Relaxed structures from a DFT study of CCHCCHCHCC adsorbed on Ru(0001) precovered with 7.9 O per nm²

They can include metastable forms and reference structures, such as a clean host or a free molecule. Learned potentials proposed many of the starting structures, and made any amorphous part.

A slab (C7H3O8Ru64), relaxed in rev-vdW-DF2 with the first 32 atoms held:
82
Lattice="10.8425 0 0 -5.4212 9.3898 0 0 0 25" pbc="T T F"
Ru 0 1.565 6
Ru 2.711 1.565 6
Ru 5.421 1.565 6
Ru 8.132 1.565 6
Ru -1.355 3.912 6
Ru 1.355 3.912 6
Ru 4.066 3.912 6
Ru 6.777 3.912 6
Ru -2.711 6.26 6
Ru 0 6.26 6
Ru 2.711 6.26 6
Ru 5.421 6.26 6
Ru -4.066 8.607 6
Ru -1.355 8.607 6
Ru 1.355 8.607 6
Ru 4.066 8.607 6
Ru 1.355 0.783 8.138
Ru 4.066 0.783 8.138
Ru 6.777 0.783 8.138
Ru 9.487 0.783 8.138
Ru 0 3.13 8.138
Ru 2.711 3.13 8.138
Ru 5.421 3.13 8.138
Ru 8.132 3.13 8.138
Ru -1.355 5.477 8.138
Ru 1.355 5.477 8.138
Ru 4.066 5.477 8.138
Ru 6.777 5.477 8.138
Ru -2.711 7.825 8.138
Ru 0 7.825 8.138
Ru 2.711 7.825 8.138
Ru 5.421 7.825 8.138
Ru 5.419 1.558 10.235
Ru -1.371 3.921 10.236
Ru 0.002 6.248 10.241
Ru 2.707 6.267 10.232
Ru -4.075 8.574 10.213
Ru -1.366 8.62 10.24
Ru -0.012 1.577 10.268
Ru 2.73 1.563 10.272
Ru 8.134 1.566 10.268
Ru 1.351 3.931 10.313
Ru 4.072 3.919 10.272
Ru 6.772 3.892 10.287
Ru -2.68 6.287 10.256
Ru 5.406 6.267 10.288
Ru 1.36 8.619 10.339
Ru 4.07 8.604 10.268
Ru 1.41 0.731 12.345
Ru 6.795 5.482 12.338
Ru 4.07 0.805 12.399
Ru 6.788 0.781 12.435
Ru 2.649 3.077 12.43
Ru 8.109 3.142 12.416
Ru -1.394 5.492 12.4
Ru 1.376 5.508 12.398
Ru -2.735 7.798 12.405
Ru -0.005 7.825 12.395
Ru 2.713 7.836 12.425
Ru 5.435 7.81 12.441
Ru 0.023 3.189 12.466
Ru 5.355 3.168 12.49
Ru 4.065 5.417 12.468
Ru 9.485 0.771 12.565
C 0.161 1.552 13.624
O -0.014 6.262 13.644
O -1.361 8.607 13.63
O 5.41 1.553 13.669
O 8.065 1.609 13.717
O -1.44 3.974 13.652
O 2.702 6.265 13.665
O 4.05 8.525 13.718
O -4.037 8.558 13.683
C 5.789 4.914 13.847
C 4.67 4.31 14.263
C 1.984 3.002 14.36
C 0.661 2.481 14.566
H 0.058 2.797 15.429
C 3.923 4.086 15.444
C 2.665 3.549 15.482
H 4.393 4.42 16.374
H 2.167 3.485 16.457

A slab (C7H3O8Ru64), relaxed in rev-vdW-DF2 with the first 32 atoms held:
82
Lattice="10.8425 0 0 -5.4212 9.3898 0 0 0 25" pbc="T T F"
Ru 0 1.565 6
Ru 2.711 1.565 6
Ru 5.421 1.565 6
Ru 8.132 1.565 6
Ru -1.355 3.912 6
Ru 1.355 3.912 6
Ru 4.066 3.912 6
Ru 6.777 3.912 6
Ru -2.711 6.26 6
Ru 0 6.26 6
Ru 2.711 6.26 6
Ru 5.421 6.26 6
Ru -4.066 8.607 6
Ru -1.355 8.607 6
Ru 1.355 8.607 6
Ru 4.066 8.607 6
Ru 1.355 0.783 8.138
Ru 4.066 0.783 8.138
Ru 6.777 0.783 8.138
Ru 9.487 0.783 8.138
Ru 0 3.13 8.138
Ru 2.711 3.13 8.138
Ru 5.421 3.13 8.138
Ru 8.132 3.13 8.138
Ru -1.355 5.477 8.138
Ru 1.355 5.477 8.138
Ru 4.066 5.477 8.138
Ru 6.777 5.477 8.138
Ru -2.711 7.825 8.138
Ru 0 7.825 8.138
Ru 2.711 7.825 8.138
Ru 5.421 7.825 8.138
Ru 5.431 1.579 10.236
Ru 1.379 3.949 10.239
Ru -4.078 8.614 10.247
Ru 4.053 8.595 10.219
Ru 8.124 1.542 10.275
Ru 0.002 1.554 10.296
Ru 2.703 1.59 10.258
Ru -1.343 3.935 10.271
Ru 4.068 3.9 10.258
Ru 6.756 3.922 10.261
Ru -2.706 6.241 10.273
Ru -0.003 6.265 10.253
Ru 2.686 6.282 10.283
Ru 5.417 6.268 10.295
Ru -1.343 8.619 10.289
Ru 1.364 8.597 10.262
Ru -2.716 7.787 12.349
Ru 4.077 0.775 12.408
Ru 6.738 0.787 12.396
Ru -0.027 3.089 12.412
Ru 5.436 3.14 12.4
Ru 8.121 3.127 12.367
Ru 4.069 5.476 12.396
Ru 6.728 5.46 12.417
Ru -0.08 7.796 12.404
Ru 5.389 7.849 12.389
Ru 1.371 0.789 12.471
Ru 9.487 0.845 12.478
Ru 2.681 3.139 12.496
Ru -1.471 5.445 12.526
Ru 1.301 5.474 12.515
Ru 2.712 7.844 12.477
O 1.282 8.634 13.642
O 2.743 1.538 13.679
O 5.466 1.596 13.668
C -1.312 2.407 13.734
O 1.259 3.872 13.706
O 4.163 3.969 13.675
O -0.136 6.283 13.708
O 2.768 6.255 13.675
C -4.086 8.672 13.718
O 4.075 8.661 13.69
C -2.505 4.508 14.129
C -3.771 7.423 14.097
C 8.636 3.149 14.534
C 7.1 5 14.71
C 6.569 6.287 14.764
H 6.502 4.249 15.243
H 8.016 2.658 15.298
H 5.634 6.414 15.323

A slab (C7H3O8Ru64), relaxed in rev-vdW-DF2 with the first 32 atoms held:
82
Lattice="10.8425 0 0 -5.4212 9.3898 0 0 0 25" pbc="T T F"
Ru 0 1.565 6
Ru 2.711 1.565 6
Ru 5.421 1.565 6
Ru 8.132 1.565 6
Ru -1.355 3.912 6
Ru 1.355 3.912 6
Ru 4.066 3.912 6
Ru 6.777 3.912 6
Ru -2.711 6.26 6
Ru 0 6.26 6
Ru 2.711 6.26 6
Ru 5.421 6.26 6
Ru -4.066 8.607 6
Ru -1.355 8.607 6
Ru 1.355 8.607 6
Ru 4.066 8.607 6
Ru 1.355 0.783 8.138
Ru 4.066 0.783 8.138
Ru 6.777 0.783 8.138
Ru 9.487 0.783 8.138
Ru 0 3.13 8.138
Ru 2.711 3.13 8.138
Ru 5.421 3.13 8.138
Ru 8.132 3.13 8.138
Ru -1.355 5.477 8.138
Ru 1.355 5.477 8.138
Ru 4.066 5.477 8.138
Ru 6.777 5.477 8.138
Ru -2.711 7.825 8.138
Ru 0 7.825 8.138
Ru 2.711 7.825 8.138
Ru 5.421 7.825 8.138
Ru 2.7 1.572 10.24
Ru 5.427 1.567 10.231
Ru -1.336 3.935 10.243
Ru 1.362 3.937 10.218
Ru 6.748 3.937 10.228
Ru 0.011 6.26 10.247
Ru -0.004 1.548 10.305
Ru 8.13 1.525 10.278
Ru 4.045 3.917 10.306
Ru -2.711 6.219 10.285
Ru 2.698 6.267 10.29
Ru 5.437 6.257 10.269
Ru -4.105 8.61 10.269
Ru -1.343 8.618 10.302
Ru 1.356 8.606 10.264
Ru 4.053 8.594 10.253
Ru 5.421 3.143 12.335
Ru 8.12 3.122 12.27
Ru 4.078 0.801 12.401
Ru 6.746 0.78 12.41
Ru -0.049 3.097 12.434
Ru 2.672 3.148 12.418
Ru 4.074 5.418 12.437
Ru 6.808 5.402 12.416
Ru -2.701 7.783 12.359
Ru -0.047 7.822 12.405
Ru 1.381 0.777 12.461
Ru 9.478 0.873 12.523
Ru -1.452 5.455 12.488
Ru 1.348 5.462 12.492
Ru 5.404 7.849 12.492
Ru 2.693 7.863 12.508
O 5.447 1.684 13.647
O 2.753 1.588 13.662
O 1.305 3.857 13.687
O 5.46 6.126 13.663
O 2.753 6.215 13.688
O -0.089 6.286 13.665
C -3.988 8.643 13.729
O 1.265 8.659 13.693
O 4.048 8.697 13.73
C -1.411 2.51 13.751
C -2.372 4.783 14.267
C 8.498 3.322 14.445
C -3.183 7.778 14.383
H 7.803 2.861 15.163
C -2.705 5.576 15.384
C -3.068 6.927 15.458
H -2.777 5.031 16.334
H -3.415 7.301 16.428

A slab (C7H3O8Ru64), relaxed in rev-vdW-DF2 with the first 32 atoms held:
82
Lattice="10.8425 0 0 -5.4212 9.3898 0 0 0 25" pbc="T T F"
Ru 0 1.565 6
Ru 2.711 1.565 6
Ru 5.421 1.565 6
Ru 8.132 1.565 6
Ru -1.355 3.912 6
Ru 1.355 3.912 6
Ru 4.066 3.912 6
Ru 6.777 3.912 6
Ru -2.711 6.26 6
Ru 0 6.26 6
Ru 2.711 6.26 6
Ru 5.421 6.26 6
Ru -4.066 8.607 6
Ru -1.355 8.607 6
Ru 1.355 8.607 6
Ru 4.066 8.607 6
Ru 1.355 0.783 8.138
Ru 4.066 0.783 8.138
Ru 6.777 0.783 8.138
Ru 9.487 0.783 8.138
Ru 0 3.13 8.138
Ru 2.711 3.13 8.138
Ru 5.421 3.13 8.138
Ru 8.132 3.13 8.138
Ru -1.355 5.477 8.138
Ru 1.355 5.477 8.138
Ru 4.066 5.477 8.138
Ru 6.777 5.477 8.138
Ru -2.711 7.825 8.138
Ru 0 7.825 8.138
Ru 2.711 7.825 8.138
Ru 5.421 7.825 8.138
Ru -0.007 1.556 10.239
Ru 5.415 1.558 10.242
Ru 0.003 6.24 10.238
Ru -2.681 6.279 10.244
Ru 2.702 6.271 10.233
Ru -4.066 8.576 10.237
Ru 2.73 1.564 10.276
Ru 8.134 1.562 10.257
Ru -1.366 3.93 10.265
Ru 1.375 3.936 10.281
Ru 4.071 3.918 10.26
Ru 6.759 3.918 10.295
Ru 5.425 6.258 10.315
Ru -1.377 8.617 10.262
Ru 1.366 8.62 10.337
Ru 4.056 8.608 10.265
Ru 8.147 3.134 12.348
Ru 0.011 3.196 12.325
Ru 1.399 0.743 12.354
Ru 4.047 0.791 12.414
Ru 6.786 0.784 12.435
Ru -1.358 5.419 12.419
Ru 4.051 5.42 12.45
Ru 1.335 5.488 12.397
Ru 0.01 7.829 12.421
Ru 2.705 7.847 12.414
Ru 9.447 0.79 12.528
Ru 2.632 3.085 12.45
Ru 5.321 3.163 12.483
Ru 6.777 5.44 12.453
Ru -2.736 7.826 12.484
Ru 5.406 7.84 12.457
C 0.089 1.618 13.557
O 2.686 6.275 13.635
O 5.411 1.546 13.653
O 8.085 1.706 13.707
O -2.699 6.175 13.669
O -0.003 6.211 13.667
O -4.086 8.621 13.708
O -1.321 8.639 13.666
O 4.021 8.556 13.721
C 5.625 4.814 13.839
C 1.787 3.132 14.325
C 4.503 4.26 14.285
C 0.461 2.607 14.496
H -0.172 2.885 15.349
C 2.429 3.698 15.464
C 3.723 4.133 15.458
H 1.88 3.705 16.412
H 4.194 4.472 16.384

A slab (C7H3O8Ru64), relaxed in rev-vdW-DF2 with the first 32 atoms held:
82
Lattice="10.8425 0 0 -5.4212 9.3898 0 0 0 25" pbc="T T F"
Ru 0 1.565 6
Ru 2.711 1.565 6
Ru 5.421 1.565 6
Ru 8.132 1.565 6
Ru -1.355 3.912 6
Ru 1.355 3.912 6
Ru 4.066 3.912 6
Ru 6.777 3.912 6
Ru -2.711 6.26 6
Ru 0 6.26 6
Ru 2.711 6.26 6
Ru 5.421 6.26 6
Ru -4.066 8.607 6
Ru -1.355 8.607 6
Ru 1.355 8.607 6
Ru 4.066 8.607 6
Ru 1.355 0.783 8.138
Ru 4.066 0.783 8.138
Ru 6.777 0.783 8.138
Ru 9.487 0.783 8.138
Ru 0 3.13 8.138
Ru 2.711 3.13 8.138
Ru 5.421 3.13 8.138
Ru 8.132 3.13 8.138
Ru -1.355 5.477 8.138
Ru 1.355 5.477 8.138
Ru 4.066 5.477 8.138
Ru 6.777 5.477 8.138
Ru -2.711 7.825 8.138
Ru 0 7.825 8.138
Ru 2.711 7.825 8.138
Ru 5.421 7.825 8.138
Ru 8.129 1.545 10.244
Ru 0.022 1.564 10.242
Ru 2.702 1.566 10.285
Ru 5.444 1.557 10.258
Ru -1.331 3.929 10.285
Ru 1.36 3.91 10.262
Ru 4.067 3.926 10.257
Ru 6.752 3.924 10.282
Ru 2.712 6.241 10.261
Ru -2.714 6.254 10.255
Ru -0.005 6.255 10.252
Ru 5.409 6.256 10.265
Ru -4.074 8.617 10.26
Ru -1.361 8.613 10.344
Ru 1.344 8.619 10.266
Ru 4.049 8.586 10.266
Ru 9.51 0.76 12.327
Ru 8.136 3.174 12.313
Ru 2.63 3.127 12.448
Ru 5.438 3.136 12.412
Ru 1.304 5.447 12.423
Ru 6.78 5.444 12.431
Ru -1.359 5.474 12.401
Ru -2.709 7.836 12.431
Ru -0.027 7.825 12.443
Ru 2.712 7.822 12.422
Ru 5.374 7.851 12.43
Ru 1.302 0.813 12.457
Ru 4.098 0.75 12.502
Ru 6.802 0.799 12.517
Ru -0.052 3.097 12.496
Ru 4.055 5.488 12.453
C 8.291 1.602 13.615
O 4.066 3.901 13.626
O 5.458 1.619 13.715
O -2.704 6.208 13.662
O -0.035 6.213 13.68
O 2.675 6.242 13.653
O 5.427 6.262 13.661
O -4.121 8.62 13.654
O 1.348 8.578 13.677
C 2.78 1.443 13.757
C 1.807 2.216 14.254
C -0.842 3.058 14.346
C 8.598 2.707 14.459
H 7.958 3.032 15.29
C 1.264 2.752 15.449
C -0.022 3.226 15.493
H 1.886 2.707 16.348
H -0.459 3.555 16.442
